Relaxed structures: I4/m Nb5Te4(100) on Fm-3m CeO2(110)

1 cell of Nb5Te4(100) on 2 of CeO2(110), with [001] along [1-10]; the film is strained by +4.9% and +4.1% in the plane and −4.9% along its normal. The learned potential PET-MAD placed the film on the substrate, for up to three pairs of terminations. DFT then relaxed up to 6 Å on each side of the interface, with the rest of the substrate held and the rest of the film rigid, and the same atoms of each slab alone.

The interface (20 Ce, 15 Nb, 40 O and 12 Te atoms), relaxed in r2SCAN+rVV10:
87
Lattice="3.8341 0 0 0 10.8444 0 0 0 50.4" pbc="T T F"
O 0 1.415 7.592
O 3.826 3.987 7.597
O 0 6.837 7.592
O 3.826 9.41 7.597
Ce 1.918 2.706 7.721
Ce 1.918 8.128 7.721
Ce 0.001 5.419 9.356
Ce 0.001 10.841 9.356
O 1.92 1.36 9.467
O 1.917 4.057 9.468
O 1.92 6.782 9.467
O 1.917 9.479 9.468
O 0.001 1.354 11.384
Ce 1.918 2.711 11.428
O 3.833 4.06 11.383
O 0.001 6.776 11.384
Ce 1.918 8.133 11.428
O 3.833 9.482 11.383
Ce 0 0 13.292
O 1.917 1.355 13.292
O 1.917 4.067 13.292
Ce 0 5.422 13.292
O 1.917 6.778 13.292
O 1.917 9.489 13.292
O 0 1.355 15.209
Ce 1.917 2.711 15.209
O 0 4.067 15.209
O 0 6.778 15.209
Ce 1.917 8.133 15.209
O 0 9.489 15.209
Ce 0 0 17.126
O 1.917 1.355 17.126
O 1.917 4.067 17.126
Ce 0 5.422 17.126
O 1.917 6.778 17.126
O 1.917 9.489 17.126
O 0 1.355 19.043
Ce 1.917 2.711 19.043
O 0 4.067 19.043
O 0 6.778 19.043
Ce 1.917 8.133 19.043
O 0 9.489 19.043
O 1.916 1.365 20.944
O 1.916 9.488 20.943
Ce 3.833 10.829 20.889
Ce 3.833 5.456 20.974
O 1.916 6.768 20.972
O 1.916 4.071 21.08
O 3.832 1.341 22.789
O 3.833 9.483 22.839
Ce 1.915 2.64 22.879
O 3.832 6.774 22.902
Ce 1.916 8.142 22.917
O 3.832 4.058 23.32
O 1.914 1.385 24.639
Ce 3.832 10.831 24.581
O 1.915 6.774 24.744
O 1.916 9.608 24.736
Ce 3.831 5.616 24.879
O 1.91 4.545 25.991
Te 3.823 2.043 27.083
Nb 1.906 3.995 27.832
Nb 1.905 1.18 28.988
Te 3.823 5.858 28.952
Nb 3.822 3.031 29.858
Te 3.822 10.639 30.494
Nb 1.905 4.887 30.94
Nb 1.905 1.769 31.575
Te 1.905 7.57 31.859
Te 3.822 3.609 32.733
Nb 3.823 9.354 33.013
Nb 3.821 6.335 33.631
Te 1.906 0.361 34.149
Nb 1.906 8.258 34.808
Te 1.904 5.306 35.465
Nb 3.821 10.181 35.986
Nb 3.822 7.156 36.6
Te 3.822 2.161 36.794
Te 1.904 8.947 37.743
Nb 1.907 3.95 37.95
Nb 1.907 0.858 38.514
Te 3.823 5.802 39.189
Nb 3.826 2.801 39.624
Te 3.822 10.827 40.492
Nb 1.906 4.495 40.894
Nb 1.905 1.954 41.439
Te 3.827 3.593 42.906

The strained slab of I4/m Nb5Te4(100) alone (15 Nb and 12 Te atoms), relaxed in r2SCAN+rVV10:
27
Lattice="3.8341 0 0 0 10.8444 0 0 0 30.24" pbc="T T F"
Te 3.822 2.041 6.963
Nb 1.905 3.65 8.398
Nb 1.905 1.204 8.951
Te 3.822 5.64 9.397
Nb 3.822 2.841 10.273
Te 3.822 10.729 10.723
Nb 1.905 4.773 11.378
Nb 1.905 1.675 11.999
Te 1.904 7.516 12.147
Te 3.822 3.514 13.147
Nb 3.822 9.316 13.306
Nb 3.82 6.297 13.924
Te 1.906 0.323 14.441
Nb 1.905 8.221 15.101
Te 1.903 5.268 15.757
Nb 3.82 10.144 16.278
Nb 3.822 7.119 16.892
Te 3.821 2.124 17.087
Te 1.903 8.91 18.036
Nb 1.907 3.913 18.243
Nb 1.906 0.821 18.806
Te 3.822 5.765 19.482
Nb 3.825 2.764 19.917
Te 3.822 10.79 20.785
Nb 1.906 4.457 21.186
Nb 1.904 1.917 21.731
Te 3.826 3.556 23.199
